Relaxed structures from a DFT study of an adlayer of Cp on Si-terminated Mo3Si(110)

They can include metastable forms and reference structures, such as a clean host or a free molecule. Learned potentials proposed many of the starting structures, and made any amorphous part.

A slab (C25H25Mo48Si24), relaxed in rev-vdW-DF2 with the first 32 atoms held:
122
Lattice="11.9807 0 0 -3.9936 11.2955 0 0 0 25" pbc="T T F"
Si 5.99 0 6
Si 9.984 1.412 6
Si 1.997 2.824 6
Si 5.99 4.236 6
Si -1.997 5.648 6
Si 1.997 7.06 6
Si 5.99 8.472 6
Si -1.997 9.884 6
Mo 0.499 0.706 6.865
Mo 3.494 0.706 6.865
Mo -0.499 3.53 6.865
Mo 8.486 3.53 6.865
Mo 4.493 6.354 6.865
Mo 7.488 6.354 6.865
Mo 0.499 9.178 6.865
Mo 3.494 9.178 6.865
Mo 7.987 0.706 7.729
Mo 5.99 2.118 7.729
Mo 3.994 3.53 7.729
Mo 1.997 4.942 7.729
Mo 0 6.354 7.729
Mo -1.997 7.766 7.729
Mo 7.987 9.178 7.729
Mo 5.99 10.589 7.729
Mo 1.498 2.118 8.594
Mo 10.483 2.118 8.594
Mo 6.489 4.942 8.594
Mo 9.485 4.942 8.594
Mo 2.496 7.766 8.594
Mo 5.491 7.766 8.594
Mo -1.498 10.589 8.594
Mo 1.498 10.589 8.594
Si -0.006 0.018 9.431
Si 3.994 1.428 9.424
Si 7.981 2.842 9.433
Si 0.007 4.216 9.424
Si 4.007 5.632 9.423
Si 7.98 7.053 9.437
Si 0.013 8.452 9.428
Si 3.979 9.903 9.432
Mo 9.393 0.662 10.317
Mo 6.54 0.811 10.346
Mo 1.473 6.233 10.313
Mo -1.442 6.389 10.329
Mo -2.539 9.123 10.297
Mo 6.511 9.259 10.303
Mo 5.435 3.446 10.405
Mo 2.576 3.608 10.396
Mo 0.012 2.122 11.12
Mo 7.995 4.946 11.138
Mo 4.014 7.779 11.126
Mo 2.002 9.179 11.124
Mo -0.018 10.58 11.124
Mo 2.024 0.686 11.152
Mo 9.984 3.545 11.172
Mo 5.978 6.37 11.158
Mo 8.454 7.731 11.976
Mo -0.499 7.846 11.997
Mo 7.56 10.65 11.985
Mo 4.457 10.464 12.131
Mo 4.462 1.926 12.224
Mo 7.674 2.244 12.202
Mo 0.304 4.83 12.159
Mo 3.521 5.131 12.226
Si 1.915 7.102 12.584
Si 2.066 11.251 12.617
Si 10.039 1.331 12.661
Si 2.005 2.747 12.7
Si 5.992 4.316 12.715
Si 6.037 8.476 12.773
Si -2.018 9.847 12.833
Si 9.904 5.676 12.886
C 5.723 1.096 14.316
C 4.927 2.361 14.313
C 3.022 4.699 14.308
C 2.21 5.953 14.27
C 2.034 3.53 14.446
C 0.686 4.166 14.442
C 0.786 5.555 14.437
C 7.145 1.5 14.518
C 7.261 2.877 14.537
C 5.92 3.522 14.467
H 5.301 10.91 14.53
H -0.222 3.598 14.642
H 7.51 6.871 14.58
H 7.915 0.816 14.844
H 8.176 3.413 14.788
H 0.039 6.259 14.786
C 5.768 8.72 14.786
C -1.974 9.917 14.827
C 4.91 9.926 14.793
H 5.298 0.291 14.935
C 9.545 5.901 14.884
H 2.59 6.773 14.889
H 4.065 2.357 14.981
H 3.866 4.712 15.002
H -1.837 6.833 14.956
H -2.761 9.161 15.008
H 6.816 8.861 15.085
H 0.793 0.499 15.219
C 8.133 6.236 15.208
H -0.143 8.607 15.238
H 2.209 2.844 15.289
H 5.72 4.219 15.294
C -0.681 9.533 15.449
C -2.296 11.227 15.441
C 5.01 7.725 15.53
C 3.739 9.624 15.468
H 2.899 10.292 15.645
H 5.346 6.708 15.719
C 3.813 8.276 15.936
C 9.937 4.98 15.991
H -1.047 4.588 16.16
C 2.696 0.275 16.303
C -0.295 10.518 16.31
C 7.765 5.604 16.358
H 3.049 7.785 16.539
C 8.886 4.825 16.843
H 2.742 1.178 16.913
H 6.8 5.668 16.859
H 0.603 10.516 16.931
H 8.888 4.234 17.758

A slab (C25H25Mo48Si24), relaxed in rev-vdW-DF2 with the first 32 atoms held:
122
Lattice="11.9807 0 0 -3.9936 11.2955 0 0 0 25" pbc="T T F"
Si 5.99 0 6
Si 9.984 1.412 6
Si 1.997 2.824 6
Si 5.99 4.236 6
Si -1.997 5.648 6
Si 1.997 7.06 6
Si 5.99 8.472 6
Si -1.997 9.884 6
Mo 0.499 0.706 6.865
Mo 3.494 0.706 6.865
Mo -0.499 3.53 6.865
Mo 8.486 3.53 6.865
Mo 4.493 6.354 6.865
Mo 7.488 6.354 6.865
Mo 0.499 9.178 6.865
Mo 3.494 9.178 6.865
Mo 7.987 0.706 7.729
Mo 5.99 2.118 7.729
Mo 3.994 3.53 7.729
Mo 1.997 4.942 7.729
Mo 0 6.354 7.729
Mo -1.997 7.766 7.729
Mo 7.987 9.178 7.729
Mo 5.99 10.589 7.729
Mo 1.498 2.118 8.594
Mo 10.483 2.118 8.594
Mo 6.489 4.942 8.594
Mo 9.485 4.942 8.594
Mo 2.496 7.766 8.594
Mo 5.491 7.766 8.594
Mo -1.498 10.589 8.594
Mo 1.498 10.589 8.594
Si 3.987 1.424 9.428
Si 7.984 2.828 9.424
Si 0.026 4.239 9.424
Si 3.989 5.629 9.393
Si 7.984 7.061 9.415
Si 0.011 8.466 9.423
Si 3.994 9.909 9.445
Si 7.984 11.293 9.476
Mo 6.543 0.809 10.324
Mo -1.43 6.403 10.283
Mo -2.561 9.132 10.321
Mo 6.526 9.254 10.335
Mo 9.459 0.652 10.368
Mo 5.419 3.442 10.385
Mo 2.547 3.59 10.375
Mo 1.448 6.278 10.377
Mo 0.021 2.126 11.149
Mo 9.997 3.555 11.12
Mo 7.979 4.933 11.104
Mo 5.962 6.347 11.088
Mo 3.982 7.77 11.094
Mo 2 9.198 11.133
Mo -0.011 10.603 11.107
Mo 2.004 0.69 11.215
Mo 8.372 7.654 11.972
Mo -0.454 7.907 12.027
Mo 3.559 5.133 12.111
Mo 4.531 10.504 12.123
Mo 4.461 1.956 12.244
Mo 7.671 2.257 12.158
Mo 0.296 4.834 12.171
Mo 7.515 10.616 12.255
Si 6.09 -0.001 12.615
Si 2.033 2.808 12.737
Si 5.979 4.319 12.688
Si -2.034 5.765 12.651
Si 1.931 7.146 12.711
Si 10.091 1.578 12.802
Si 5.946 8.347 12.773
Si -2.017 9.809 12.775
H -0.531 7.969 13.979
C 2.979 4.96 14.249
H 4.834 6.873 14.17
C 5.712 1.188 14.331
C 4.942 2.462 14.333
C 6.219 11.117 14.299
C 1.997 3.767 14.423
C -1.118 8.903 14.355
C 7.149 1.549 14.479
C 7.29 2.932 14.484
C 5.956 3.609 14.465
C 0.651 4.416 14.527
C 2.154 6.239 14.475
H 5.26 10.59 14.451
C 5.471 7.659 14.614
C 7.462 10.458 14.603
C 10.343 1.284 14.707
H 8.217 3.466 14.704
H -0.28 3.878 14.709
C 0.765 5.78 14.671
H 0.78 10.046 14.689
H 7.873 0.821 14.827
H 3.846 4.898 14.919
H 7.526 9.407 14.871
H 5.312 0.414 14.994
H 4.078 2.489 15.002
H -0.052 6.433 14.975
H 7.31 6.384 15.011
H 9.04 7.789 15.136
C -0.136 9.679 15.136
C 0.348 0.157 15.212
H 2.541 6.956 15.216
C -0.288 1.354 15.294
H 9.539 1.704 15.325
H 2.22 3.112 15.289
H 5.782 4.315 15.293
H 3.819 9.055 15.332
C 6.592 7.104 15.405
C -2.083 8.414 15.367
C 4.746 8.527 15.567
H -2.632 11.241 15.554
H 0.129 2.246 15.751
C -0.515 9.692 16.449
C -1.731 8.916 16.588
C 6.551 7.636 16.663
C 5.404 8.517 16.765
H 0.012 10.186 17.266
H 7.258 7.436 17.469
H -2.284 8.78 17.517
H 5.119 9.069 17.66

A slab (C25H25Mo48Si24), relaxed in rev-vdW-DF2 with the first 32 atoms held:
122
Lattice="11.9807 0 0 -3.9936 11.2955 0 0 0 25" pbc="T T F"
Si 5.99 0 6
Si 9.984 1.412 6
Si 1.997 2.824 6
Si 5.99 4.236 6
Si -1.997 5.648 6
Si 1.997 7.06 6
Si 5.99 8.472 6
Si -1.997 9.884 6
Mo 0.499 0.706 6.865
Mo 3.494 0.706 6.865
Mo -0.499 3.53 6.865
Mo 8.486 3.53 6.865
Mo 4.493 6.354 6.865
Mo 7.488 6.354 6.865
Mo 0.499 9.178 6.865
Mo 3.494 9.178 6.865
Mo 7.987 0.706 7.729
Mo 5.99 2.118 7.729
Mo 3.994 3.53 7.729
Mo 1.997 4.942 7.729
Mo 0 6.354 7.729
Mo -1.997 7.766 7.729
Mo 7.987 9.178 7.729
Mo 5.99 10.589 7.729
Mo 1.498 2.118 8.594
Mo 10.483 2.118 8.594
Mo 6.489 4.942 8.594
Mo 9.485 4.942 8.594
Mo 2.496 7.766 8.594
Mo 5.491 7.766 8.594
Mo -1.498 10.589 8.594
Mo 1.498 10.589 8.594
Si -0.006 0.018 9.431
Si 3.994 1.428 9.423
Si 7.981 2.842 9.433
Si 0.007 4.216 9.424
Si 4.007 5.632 9.423
Si 7.98 7.053 9.437
Si 0.013 8.452 9.428
Si 3.979 9.903 9.432
Mo 9.393 0.662 10.317
Mo 6.54 0.811 10.346
Mo 1.473 6.233 10.314
Mo -1.442 6.389 10.33
Mo -2.539 9.123 10.297
Mo 6.511 9.259 10.303
Mo 5.435 3.446 10.406
Mo 2.576 3.608 10.396
Mo 0.012 2.122 11.12
Mo 7.995 4.947 11.137
Mo 4.014 7.778 11.127
Mo 2.002 9.179 11.124
Mo -0.017 10.58 11.123
Mo 2.024 0.686 11.153
Mo 9.984 3.544 11.172
Mo 5.978 6.371 11.158
Mo 8.454 7.731 11.976
Mo -0.499 7.846 11.997
Mo 7.561 10.65 11.986
Mo 4.458 10.466 12.13
Mo 4.463 1.926 12.224
Mo 7.675 2.244 12.201
Mo 0.304 4.828 12.159
Mo 3.52 5.131 12.227
Si 1.915 7.102 12.584
Si 2.065 11.25 12.617
Si 10.04 1.331 12.661
Si 2.005 2.746 12.7
Si 5.992 4.316 12.715
Si 6.036 8.478 12.773
Si -2.018 9.848 12.832
Si 9.904 5.675 12.885
C 5.727 1.095 14.315
C 4.93 2.36 14.312
C 3.021 4.695 14.309
C 2.207 5.947 14.271
C 2.036 3.524 14.448
C 0.687 4.157 14.444
C 0.783 5.546 14.438
C 7.148 1.501 14.516
C 7.262 2.878 14.535
C 5.921 3.522 14.467
H 5.314 10.912 14.549
H -0.22 3.587 14.642
H 7.516 6.879 14.578
H 7.92 0.818 14.839
H 8.177 3.415 14.785
H 0.035 6.247 14.788
C 5.769 8.717 14.787
C -1.961 9.909 14.828
C 4.918 9.928 14.804
H 5.304 0.291 14.936
C 9.544 5.895 14.882
H 2.584 6.769 14.889
H 4.067 2.355 14.98
H 3.865 4.71 15.003
H -1.834 6.823 14.96
H -2.765 9.171 15.009
H 6.819 8.849 15.087
H 0.855 0.515 15.245
C 8.133 6.239 15.205
H -0.157 8.554 15.208
H 2.213 2.837 15.29
H 5.721 4.217 15.295
C -0.671 9.49 15.431
C 5.005 7.72 15.523
C 3.745 9.626 15.477
C -2.245 11.222 15.453
H 5.335 6.699 15.7
H 2.911 10.299 15.66
C 3.812 8.274 15.932
C 9.928 4.969 15.989
H -1.059 4.569 16.157
C 2.765 0.241 16.305
C -0.251 10.46 16.293
C 7.761 5.609 16.355
H 3.043 7.783 16.529
C 8.876 4.822 16.839
H 2.84 1.139 16.919
H 6.796 5.68 16.855
H 0.654 10.433 16.903
H 8.872 4.229 17.754

A slab (C30H30Mo48Si24), relaxed in rev-vdW-DF2 with the first 32 atoms held:
132
Lattice="11.9807 0 0 -3.9936 11.2955 0 0 0 25" pbc="T T F"
Si 5.99 0 6
Si 9.984 1.412 6
Si 1.997 2.824 6
Si 5.99 4.236 6
Si -1.997 5.648 6
Si 1.997 7.06 6
Si 5.99 8.472 6
Si -1.997 9.884 6
Mo 0.499 0.706 6.865
Mo 3.494 0.706 6.865
Mo -0.499 3.53 6.865
Mo 8.486 3.53 6.865
Mo 4.493 6.354 6.865
Mo 7.488 6.354 6.865
Mo 0.499 9.178 6.865
Mo 3.494 9.178 6.865
Mo 7.987 0.706 7.729
Mo 5.99 2.118 7.729
Mo 3.994 3.53 7.729
Mo 1.997 4.942 7.729
Mo 0 6.354 7.729
Mo -1.997 7.766 7.729
Mo 7.987 9.178 7.729
Mo 5.99 10.589 7.729
Mo 1.498 2.118 8.594
Mo 10.483 2.118 8.594
Mo 6.489 4.942 8.594
Mo 9.485 4.942 8.594
Mo 2.496 7.766 8.594
Mo 5.491 7.766 8.594
Mo -1.498 10.589 8.594
Mo 1.498 10.589 8.594
Si 3.984 1.429 9.42
Si 7.987 2.836 9.428
Si 0.018 4.218 9.421
Si 4 5.628 9.408
Si 7.977 7.058 9.431
Si -0.004 8.445 9.433
Si 3.993 9.915 9.427
Si 11.976 0.001 9.473
Mo 6.535 0.815 10.313
Mo 1.461 6.254 10.321
Mo -1.445 6.38 10.319
Mo -2.558 9.132 10.318
Mo 6.521 9.261 10.328
Mo 9.451 0.666 10.369
Mo 5.424 3.448 10.391
Mo 2.567 3.603 10.389
Mo 0.024 2.128 11.148
Mo 9.999 3.556 11.149
Mo 7.985 4.934 11.117
Mo 5.968 6.356 11.134
Mo 4.005 7.773 11.079
Mo 1.99 9.181 11.092
Mo -0.025 10.585 11.09
Mo 2.01 0.689 11.194
Mo 8.399 7.676 11.975
Mo -0.509 7.832 12.018
Mo 4.453 10.475 12.043
Mo 4.454 1.937 12.217
Mo 7.675 2.229 12.162
Mo 0.318 4.849 12.158
Mo 3.556 5.146 12.182
Mo 7.563 10.662 12.21
Si 1.917 7.121 12.591
Si 2.051 11.265 12.571
Si 2.016 2.789 12.727
Si 5.998 4.297 12.709
Si 10.105 1.535 12.82
Si 5.999 8.438 12.78
Si -2.007 9.814 12.804
Si 9.89 5.63 12.863
H -0.831 8.013 14.089
H 3.137 8.966 14.105
C 5.708 1.084 14.285
C 4.934 2.36 14.305
C 3.077 4.818 14.29
C 2.304 6.109 14.327
C 7.145 1.44 14.447
C 2.059 3.673 14.436
C 0.731 4.363 14.417
C 6.443 11.199 14.42
C 7.286 2.822 14.458
C 5.951 3.497 14.453
C 0.875 5.74 14.484
H 7.493 6.702 14.502
H 5.042 7.102 14.483
C -1.127 9.042 14.493
H 0.984 9.792 14.473
H 5.546 10.591 14.508
H -0.213 3.846 14.552
C 7.755 10.704 14.632
H 8.208 3.349 14.702
C 5.197 8.177 14.694
H 7.871 0.705 14.778
C 10.408 1.353 14.791
C 9.496 5.687 14.845
H 0.132 6.452 14.828
C 3.943 8.965 14.835
H 7.944 9.66 14.832
H 5.29 0.3 14.926
H 4.079 2.371 14.986
H 3.929 4.782 14.975
H -1.868 6.59 15.03
H 2.703 6.905 14.971
C 8.091 6.057 15.147
C 0.086 9.659 15.067
C 0.547 0.482 15.22
H 9.545 1.735 15.346
H 2.218 3.023 15.314
H 5.785 4.172 15.303
C -0.243 1.583 15.362
H 1.589 0.388 15.526
H 9.016 8.322 15.658
C -2.002 8.821 15.678
H 0.057 2.496 15.864
C 9.846 4.759 15.965
C 5.913 8.438 15.955
C 3.954 9.615 16.046
H -1.146 4.358 16.159
H 6.866 7.997 16.232
C 7.697 5.47 16.313
C -0.088 9.85 16.407
H 3.171 10.271 16.427
C 5.174 9.288 16.738
C 8.789 4.669 16.822
H 6.726 5.585 16.797
C -1.392 9.341 16.782
H 0.64 10.273 17.099
H 5.463 9.664 17.719
H 8.774 4.108 17.756
H -1.813 9.366 17.787

A slab (C30H30Mo48Si24), relaxed in rev-vdW-DF2 with the first 32 atoms held:
132
Lattice="11.9807 0 0 -3.9936 11.2955 0 0 0 25" pbc="T T F"
Si 5.99 0 6
Si 9.984 1.412 6
Si 1.997 2.824 6
Si 5.99 4.236 6
Si -1.997 5.648 6
Si 1.997 7.06 6
Si 5.99 8.472 6
Si -1.997 9.884 6
Mo 0.499 0.706 6.865
Mo 3.494 0.706 6.865
Mo -0.499 3.53 6.865
Mo 8.486 3.53 6.865
Mo 4.493 6.354 6.865
Mo 7.488 6.354 6.865
Mo 0.499 9.178 6.865
Mo 3.494 9.178 6.865
Mo 7.987 0.706 7.729
Mo 5.99 2.118 7.729
Mo 3.994 3.53 7.729
Mo 1.997 4.942 7.729
Mo 0 6.354 7.729
Mo -1.997 7.766 7.729
Mo 7.987 9.178 7.729
Mo 5.99 10.589 7.729
Mo 1.498 2.118 8.594
Mo 10.483 2.118 8.594
Mo 6.489 4.942 8.594
Mo 9.485 4.942 8.594
Mo 2.496 7.766 8.594
Mo 5.491 7.766 8.594
Mo -1.498 10.589 8.594
Mo 1.498 10.589 8.594
Si 3.986 1.426 9.417
Si 7.986 2.838 9.425
Si 0.013 4.222 9.418
Si 3.999 5.627 9.412
Si 7.982 7.056 9.442
Si -0.005 8.442 9.438
Si 3.995 9.908 9.429
Si 7.977 11.293 9.46
Mo 6.54 0.802 10.306
Mo 1.462 6.246 10.319
Mo -1.44 6.399 10.34
Mo -2.557 9.134 10.321
Mo 6.521 9.257 10.334
Mo 9.447 0.662 10.358
Mo 5.427 3.445 10.386
Mo 2.563 3.603 10.389
Mo 0.009 2.121 11.132
Mo 9.995 3.578 11.136
Mo 7.981 4.943 11.126
Mo 5.968 6.346 11.138
Mo 4.007 7.769 11.089
Mo 1.999 9.168 11.1
Mo -0.023 10.574 11.092
Mo 2.002 0.683 11.168
Mo 8.422 7.712 12.004
Mo 7.648 2.238 12.137
Mo -0.488 7.867 12.065
Mo 4.509 10.488 12.087
Mo 4.456 1.902 12.193
Mo 0.314 4.841 12.166
Mo 3.535 5.117 12.204
Mo 7.529 10.681 12.207
Si 1.93 7.085 12.585
Si 2.067 11.227 12.558
Si 2.005 2.744 12.698
Si 5.984 4.28 12.714
Si 10.075 1.593 12.776
Si 5.974 8.381 12.789
Si -2.014 9.903 12.819
Si 9.883 5.638 12.874
C 5.69 1.033 14.229
H -0.776 7.557 14.247
H 3.133 8.876 14.199
C 6.199 11.174 14.216
C 4.908 2.301 14.282
C 3.067 4.676 14.296
C 2.279 5.949 14.299
H 5.267 10.59 14.336
C 7.118 1.396 14.408
C 7.254 2.779 14.445
C 5.916 3.443 14.448
C 2.069 3.514 14.437
C 0.735 4.173 14.408
C 0.847 5.556 14.447
H 7.409 6.604 14.536
H 5.07 7.006 14.503
H -0.193 3.63 14.563
C 7.473 10.606 14.587
H 7.827 0.65 14.748
C 10.19 1.322 14.699
H 8.168 3.311 14.704
C 5.208 8.079 14.735
C -0.526 8.501 14.746
C -1.45 9.652 14.744
H 5.288 0.208 14.829
H 7.589 9.545 14.78
C 9.466 5.707 14.857
H 0.106 6.218 14.872
H 2.682 6.742 14.945
C 3.947 8.844 14.922
H 4.056 2.293 14.964
H 3.921 4.667 14.977
H -1.983 6.658 15.069
H -2.447 9.36 15.119
H 9.301 1.697 15.21
C 8.042 5.984 15.17
H 2.223 2.846 15.302
H 5.747 4.104 15.309
C 0.166 0.299 15.399
C 11.424 1.444 15.471
C 0.535 8.745 15.582
C -0.782 10.618 15.636
H 1.365 8.081 15.808
H 2.871 0.33 15.856
H 1.074 0.11 15.953
C 9.88 4.784 15.957
C 5.955 8.337 15.983
H -0.301 2.31 16.076
H -1.086 4.44 16.129
C 3.994 9.499 16.127
C 0.359 10.053 16.146
H 6.92 7.904 16.231
C 7.696 5.362 16.333
H 3.229 10.167 16.522
C 8.836 4.614 16.817
H 6.728 5.42 16.832
C 5.237 9.184 16.784
H 1.029 10.523 16.866
H 8.859 4.035 17.741
H 5.552 9.564 17.755

A slab (C30H30Mo48Si24), relaxed in rev-vdW-DF2 with the first 32 atoms held:
132
Lattice="11.9807 0 0 -3.9936 11.2955 0 0 0 25" pbc="T T F"
Si 5.99 0 6
Si 9.984 1.412 6
Si 1.997 2.824 6
Si 5.99 4.236 6
Si -1.997 5.648 6
Si 1.997 7.06 6
Si 5.99 8.472 6
Si -1.997 9.884 6
Mo 0.499 0.706 6.865
Mo 3.494 0.706 6.865
Mo -0.499 3.53 6.865
Mo 8.486 3.53 6.865
Mo 4.493 6.354 6.865
Mo 7.488 6.354 6.865
Mo 0.499 9.178 6.865
Mo 3.494 9.178 6.865
Mo 7.987 0.706 7.729
Mo 5.99 2.118 7.729
Mo 3.994 3.53 7.729
Mo 1.997 4.942 7.729
Mo 0 6.354 7.729
Mo -1.997 7.766 7.729
Mo 7.987 9.178 7.729
Mo 5.99 10.589 7.729
Mo 1.498 2.118 8.594
Mo 10.483 2.118 8.594
Mo 6.489 4.942 8.594
Mo 9.485 4.942 8.594
Mo 2.496 7.766 8.594
Mo 5.491 7.766 8.594
Mo -1.498 10.589 8.594
Mo 1.498 10.589 8.594
Si 3.984 1.418 9.416
Si 7.99 2.82 9.429
Si 0.01 4.218 9.443
Si 3.997 5.63 9.403
Si 7.983 7.064 9.418
Si -0.001 8.447 9.434
Si 3.978 9.901 9.423
Si -0.002 0.005 9.476
Mo 9.447 0.657 10.327
Mo 5.437 3.442 10.323
Mo -1.451 6.369 10.326
Mo -2.541 9.133 10.315
Mo 6.527 9.256 10.316
Mo 6.54 0.815 10.37
Mo 2.558 3.605 10.377
Mo 1.452 6.263 10.355
Mo 7.996 4.939 11.104
Mo 5.984 6.366 11.129
Mo 4.006 7.748 11.097
Mo 1.989 9.165 11.099
Mo -0.003 10.597 11.094
Mo 2.013 0.713 11.18
Mo 0.008 2.124 11.166
Mo 9.968 3.516 11.207
Mo 8.399 7.692 11.966
Mo -0.504 7.836 12.012
Mo 4.479 10.442 11.977
Mo 7.629 10.632 12.15
Mo 4.389 1.95 12.157
Mo 7.583 2.261 12.225
Mo 0.302 4.85 12.17
Mo 3.623 5.136 12.155
Si 5.967 4.226 12.611
Si 2.026 11.19 12.645
Si 2.027 2.848 12.736
Si 1.94 7.142 12.678
Si 9.989 1.346 12.777
Si 6.021 8.498 12.816
Si -1.958 9.844 12.77
Si 9.883 5.64 12.874
H -0.876 7.991 14.05
C 7.17 1.73 14.324
C 6.368 2.972 14.298
C 3.02 5.045 14.283
H 3.282 9.108 14.303
H 7.521 10.152 14.34
C 6.194 0.556 14.432
C 4.944 2.576 14.442
C 2.077 3.816 14.433
C 2.145 6.294 14.448
H 7.251 6.339 14.358
C -1.139 9.04 14.442
C 4.839 1.195 14.456
C 0.709 4.414 14.484
H 5.056 7.114 14.549
C 0.763 5.789 14.592
C 7.539 11.234 14.568
H 3.932 0.64 14.698
C 10.307 0.742 14.706
H -0.18 3.81 14.656
C 5.316 8.174 14.721
H 1.03 9.614 14.694
H 4.194 3.258 14.805
C 9.396 5.763 14.827
H 9.372 0.192 14.862
H 6.756 3.806 14.895
H -0.058 6.432 14.895
H 8.033 1.725 14.991
H 3.862 5.051 14.991
H -2.177 6.788 14.967
C 4.156 9.071 14.952
C 7.935 5.867 15.061
H 2.47 7.033 15.197
C 0.06 9.509 15.171
H 2.397 11.147 15.246
C 0.557 0.565 15.299
H 2.29 3.163 15.3
H 8.78 8.613 15.318
H 1.585 0.224 15.396
C -2.167 8.887 15.507
C 10.649 1.816 15.614
C 0.005 1.705 15.949
H 9.967 2.603 15.93
C 6.186 8.417 15.887
C 9.876 5.016 16.027
H 7.105 7.881 16.091
C 4.362 9.768 16.118
H -1.063 4.83 16.267
C 7.615 5.29 16.256
C -0.24 9.637 16.495
H 0.555 2.383 16.602
H 3.698 10.51 16.561
H 6.621 5.251 16.706
C -1.629 9.273 16.7
C 5.618 9.365 16.693
C 8.823 4.767 16.857
H 0.45 9.945 17.281
H -2.163 9.332 17.648
H 6.043 9.761 17.615
H 8.88 4.282 17.832

A slab (C35H35Mo48Si24), relaxed in rev-vdW-DF2 with the first 32 atoms held:
142
Lattice="11.9807 0 0 -3.9936 11.2955 0 0 0 25" pbc="T T F"
Si 5.99 0 6
Si 9.984 1.412 6
Si 1.997 2.824 6
Si 5.99 4.236 6
Si -1.997 5.648 6
Si 1.997 7.06 6
Si 5.99 8.472 6
Si -1.997 9.884 6
Mo 0.499 0.706 6.865
Mo 3.494 0.706 6.865
Mo -0.499 3.53 6.865
Mo 8.486 3.53 6.865
Mo 4.493 6.354 6.865
Mo 7.488 6.354 6.865
Mo 0.499 9.178 6.865
Mo 3.494 9.178 6.865
Mo 7.987 0.706 7.729
Mo 5.99 2.118 7.729
Mo 3.994 3.53 7.729
Mo 1.997 4.942 7.729
Mo 0 6.354 7.729
Mo -1.997 7.766 7.729
Mo 7.987 9.178 7.729
Mo 5.99 10.589 7.729
Mo 1.498 2.118 8.594
Mo 10.483 2.118 8.594
Mo 6.489 4.942 8.594
Mo 9.485 4.942 8.594
Mo 2.496 7.766 8.594
Mo 5.491 7.766 8.594
Mo -1.498 10.589 8.594
Mo 1.498 10.589 8.594
Si 0 0 9.44
Si 3.975 1.418 9.432
Si 7.976 2.828 9.446
Si 0.002 4.216 9.44
Si 4.003 5.642 9.439
Si 7.99 7.069 9.429
Si 0.012 8.472 9.429
Si 3.99 9.888 9.449
Mo 9.438 0.662 10.34
Mo 6.514 0.769 10.333
Mo 5.423 3.46 10.329
Mo 1.483 6.227 10.288
Mo -1.419 6.408 10.304
Mo -2.523 9.123 10.325
Mo 6.52 9.229 10.332
Mo 2.543 3.61 10.365
Mo -0.042 2.115 11.147
Mo 9.982 3.544 11.145
Mo 8.015 4.978 11.092
Mo 1.973 9.158 11.097
Mo 0.001 10.611 11.142
Mo 1.987 0.705 11.156
Mo 5.977 6.362 11.152
Mo 3.99 7.741 11.155
Mo 7.581 2.18 12.028
Mo 8.439 7.739 12.002
Mo -0.461 7.833 12.005
Mo 4.433 10.498 12.017
Mo 7.521 10.647 12.008
Mo 4.428 2.018 12.108
Mo 0.364 4.858 12.158
Mo 3.597 4.971 12.257
Si 1.944 6.972 12.612
Si 1.877 2.833 12.728
Si 6.111 4.236 12.673
Si 6.008 0.01 12.81
Si -2.026 5.738 12.762
Si -2.054 9.898 12.824
Si 9.939 1.406 12.883
Si 5.964 8.56 12.86
H 4.574 2.45 14.02
C 3.674 3.186 14.018
H 7.773 3.108 14.141
H 3.672 9.876 14.103
H 0.154 3.806 14.441
C 6.876 3.711 14.474
C -0.252 4.817 14.512
H 7.795 5.774 14.489
H 1.418 8.521 14.512
H -0.625 9.073 14.508
C 2.723 10.386 14.463
C 3.896 4.489 14.617
H 4.826 5.061 14.579
C 2.438 2.665 14.678
H 9.608 4.161 14.733
C -1.696 5.013 14.704
C -1.415 9.833 14.686
H 0.328 0.335 14.8
C 10.211 1.239 14.842
H 2.3 1.588 14.798
H 6.607 7.282 14.761
C 5.895 8.131 14.762
H 4.013 0.286 14.894
H 9.676 0.265 14.914
H 3.959 6.95 14.921
C 7.27 5.017 15.064
C 1.832 9.359 15.064
C 0.374 5.91 15.157
H 1.44 6.099 15.181
C 11.595 0.973 15.323
C -0.793 11.009 15.338
C 4.63 7.664 15.387
H 7.695 0.832 15.532
H 8.961 8.479 15.542
H 5.803 2.01 15.557
C 6.183 3.026 15.594
C -1.842 6.145 15.565
H 7.28 9.766 15.559
C 3.031 11.283 15.599
C 3.017 4.624 15.726
C 6.384 9.177 15.706
C -2.368 9.329 15.705
C 2.153 3.559 15.77
C -0.593 6.716 15.781
C 9.644 2.129 15.901
H 8.632 2.523 15.936
H 9.195 6.513 15.954
C 6.818 5.092 16.348
H -0.405 7.631 16.335
H 3.06 5.449 16.436
C 1.627 9.66 16.373
C -0.214 1.56 16.537
H 1.358 3.415 16.494
C 4.464 8.292 16.581
C -1.307 11.149 16.591
C 6.178 3.839 16.687
C 2.367 10.858 16.708
C 5.543 9.245 16.773
C -2.295 10.107 16.817
C 10.563 2.286 16.89
H 6.893 5.96 17.004
H 0.992 9.111 17.069
H 0.671 1.474 17.165
H 2.977 0.617 17.315
H 3.633 8.145 17.27
H 5.643 9.919 17.624
H 6.381 0.042 17.687
H 5.731 3.602 17.653
H -2.9 9.995 17.717
H 10.416 2.853 17.81
